Relaxed structures from a DFT study of a vacancy of Ge next to a vacancy of O in GeO2 (P42/mnm)

They can include metastable forms, forms that only their symmetry keeps from distorting, and reference structures, such as a clean host or a free molecule. Many lattices were held, and may come from another functional. Learned potentials proposed many of the starting structures, and made any amorphous part.

A supercell with the defect (47 Ge and 95 O atoms, charge -1, net moment 1 μB), relaxed in HSE06:
142
Lattice="0 8.8233 8.6103 8.8233 0 -8.6103 0 8.8233 -8.6103" pbc="T T T"
O 7.474 7.534 -14.371
O 7.982 5.298 -12.925
O 5.27 7.978 -12.928
O 8.017 9.629 -12.949
Ge 6.656 10.99 -12.944
Ge 8.805 4.419 -11.479
O 7.47 7.477 -11.481
Ge 4.421 8.827 -11.484
O 5.797 10.153 -11.507
O 7.493 11.849 -11.507
Ge 8.819 13.226 -11.484
Ge 8.82 8.827 -11.445
O 3.59 9.681 -10.059
Ge 6.619 11.028 -10.051
O 5.288 12.358 -10.063
O 7.965 14.056 -10.059
O 7.954 5.271 -10.033
Ge 6.613 6.616 -10.047
O 5.272 7.963 -10.05
O 7.969 9.678 -10.032
O 7.469 3.04 -8.57
O 5.746 5.771 -8.61
O 3.057 7.472 -8.623
O 7.469 7.471 -8.605
Ge 4.398 8.823 -8.615
O 5.768 10.171 -8.614
O 3.114 11.93 -8.613
O 7.476 11.878 -8.614
Ge 4.412 13.234 -8.609
O 5.716 14.533 -8.613
Ge 6.443 2.38 -7.204
O 5.194 3.629 -7.173
O 3.523 5.3 -7.179
O 7.946 5.263 -7.174
Ge 6.606 6.628 -7.169
Ge 2.129 6.694 -7.168
O 5.268 7.966 -7.178
O 3.571 9.661 -7.166
O 7.97 9.677 -7.166
Ge 2.195 10.998 -7.225
Ge 6.61 11.037 -7.177
O 5.265 12.382 -7.159
O 7.986 14.075 -7.166
Ge 6.649 15.452 -7.225
O 0.86 7.964 -7.099
O 5.831 1.32 -5.807
O 7.503 2.992 -5.807
O 1.289 10.172 -5.761
O 3.036 11.863 -5.759
O 5.784 14.61 -5.759
O 3.052 3.076 -5.731
Ge 4.361 4.462 -5.726
O 1.374 5.736 -5.707
O 5.747 5.771 -5.731
O 3.088 7.449 -5.707
O 7.466 7.465 -5.731
Ge 0.185 8.639 -5.662
Ge 4.414 8.816 -5.738
Ge 8.821 8.826 -5.718
O 5.756 10.178 -5.746
O 7.469 11.891 -5.746
Ge 4.397 13.25 -5.749
O 3.588 0.87 -4.32
Ge 2.206 2.204 -4.284
O 5.281 3.542 -4.337
O 7.953 5.236 -4.32
O 3.569 5.254 -4.272
Ge 2.246 6.578 -4.278
Ge 6.619 6.617 -4.284
O 5.274 7.982 -4.294
O 3.525 9.664 -4.315
O 7.947 9.7 -4.325
Ge 2.193 11.029 -4.326
Ge 6.606 11.041 -4.316
O 0.845 12.377 -4.317
O 5.253 12.393 -4.332
O 3.549 14.097 -4.309
Ge 6.618 15.454 -4.326
O 0.908 7.915 -4.2
O 3.06 3.054 -2.858
Ge 4.441 4.382 -2.859
O 1.361 5.747 -2.852
O 5.769 5.763 -2.858
O 3.076 7.462 -2.852
O 7.49 7.451 -2.857
Ge 4.404 8.841 -2.869
O 1.346 10.177 -2.871
O 5.695 10.225 -2.901
O 3.055 11.883 -2.883
O 7.421 11.952 -2.901
Ge 4.428 13.218 -2.886
O 1.347 14.579 -2.876
O 5.764 14.591 -2.883
O 3.067 16.3 -2.876
Ge 8.738 8.908 -2.81
O 7.907 9.74 -1.523
Ge 6.668 10.978 -1.458
O 3.551 14.095 -1.464
O 0.886 16.764 -1.479
Ge 2.181 2.2 -1.392
O 0.829 3.577 -1.441
O 3.564 5.259 -1.447
Ge 2.219 6.604 -1.427
Ge 6.623 6.642 -1.393
O 0.853 7.97 -1.416
O 5.246 7.994 -1.441
O 3.552 9.693 -1.422
Ge 2.207 11.033 -1.437
O 0.861 12.375 -1.439
O 5.259 12.387 -1.418
Ge 2.228 15.418 -1.437
O 1.396 1.411 -0.004
Ge 0.004 4.407 0.004
O 1.347 5.771 0.006
O 7.413 7.427 -0.004
O 3.053 7.476 0.006
Ge 0.002 8.821 0.02
Ge 4.416 8.819 0.003
O 1.352 10.178 0.005
O 5.783 10.178 0.04
O 3.052 11.9 0.001
Ge -0.001 13.248 -0.004
Ge 4.361 13.285 -0.022
O 1.35 14.591 -0.013
O 0.865 3.594 1.438
Ge 2.205 6.619 1.44
O 0.852 7.971 1.448
O 5.23 7.958 1.437
O 3.56 9.701 1.437
Ge 2.196 11.04 1.442
O 0.857 12.378 1.433
O 3.544 5.28 1.453
Ge 0.016 4.424 2.857
O 1.336 5.784 2.878
O 3.039 7.487 2.878
Ge 4.399 8.807 2.857
O 1.358 10.18 2.88
Ge 0.007 13.233 2.873
Ge 2.174 6.649 4.314
O 0.829 7.994 4.325
O 0.842 12.373 4.316
O 1.372 10.156 5.753
